Relaxed crystal structures

Co4ZnGa11 (P2/m), relaxed in PBEsol:
{"group": "P2/m", "cell": {"a": 6.171, "b": 6.28, "c": 6.223, "beta": 90.07}, "sites": [["Co", "2m", 0.1566, 0, 0.6467], ["Co", "2n", 0.3463, 0.5, 0.1547], ["Zn", "1a", 0, 0, 0], ["Ga", "1b", 0, 0.5, 0], ["Ga", "1g", 0.5, 0, 0.5], ["Ga", "1h", 0.5, 0.5, 0.5], ["Ga", "4o", 0.1503, 0.2375, 0.3392], ["Ga", "4o", 0.3455, 0.2523, 0.8504]]}

Ti3Sn7O20 (Amm2), relaxed in r2SCAN:
{"group": "Amm2", "cell": {"a": 15.678, "b": 6.655, "c": 6.68}, "sites": [["Ti", "2a", 0, 0, 0], ["Ti", "4c", 0.0926, 0, 0.4959], ["Sn", "2b", 0.5, 0, 0.4768], ["Sn", "4c", 0.1929, 0, 0.9774], ["Sn", "4c", 0.2937, 0, 0.4767], ["Sn", "4c", 0.3975, 0, 0.9767], ["O", "2b", 0.5, 0, 0.171], ["O", "2b", 0.5, 0, 0.7826], ["O", "4c", 0.0915, 0, 0.1755], ["O", "4c", 0.0917, 0, 0.779], ["O", "4c", 0.2949, 0, 0.1713], ["O", "4c", 0.2948, 0, 0.7827], ["O", "4d", 0, 0.1929, 0.4806], ["O", "8f", 0.1898, 0.1912, 0.4779], ["O", "8f", 0.397, 0.1938, 0.4769]]}
